Relaxed crystal structures

Hf4Fe2In5 (P2/m), relaxed in r2SCAN:
{"group": "P2/m", "cell": {"a": 7.515, "b": 3.267, "c": 9.037, "beta": 94.84}, "sites": [["Hf", "2m", 0.3009, 0, 0.5632], ["Hf", "2m", 0.3133, 0, 0.1593], ["Fe", "2n", 0.4246, 0.5, 0.3681], ["In", "1b", 0, 0.5, 0], ["In", "2n", 0.0408, 0.5, 0.3348], ["In", "2n", 0.3477, 0.5, 0.8617]]}

Hf4Fe2In5 (Pbam), relaxed in r2SCAN:
{"group": "Pbam", "cell": {"a": 17.546, "b": 7.497, "c": 3.318}, "sites": [["In", "2a", 0, 0, 0], ["Hf", "4g", 0.2221, 0.2871, 0], ["Hf", "4g", 0.4149, 0.154, 0], ["Fe", "4h", 0.3093, 0.0781, 0.5], ["In", "4h", 0.5696, 0.1787, 0.5], ["In", "4h", 0.843, 0.037, 0.5]]}
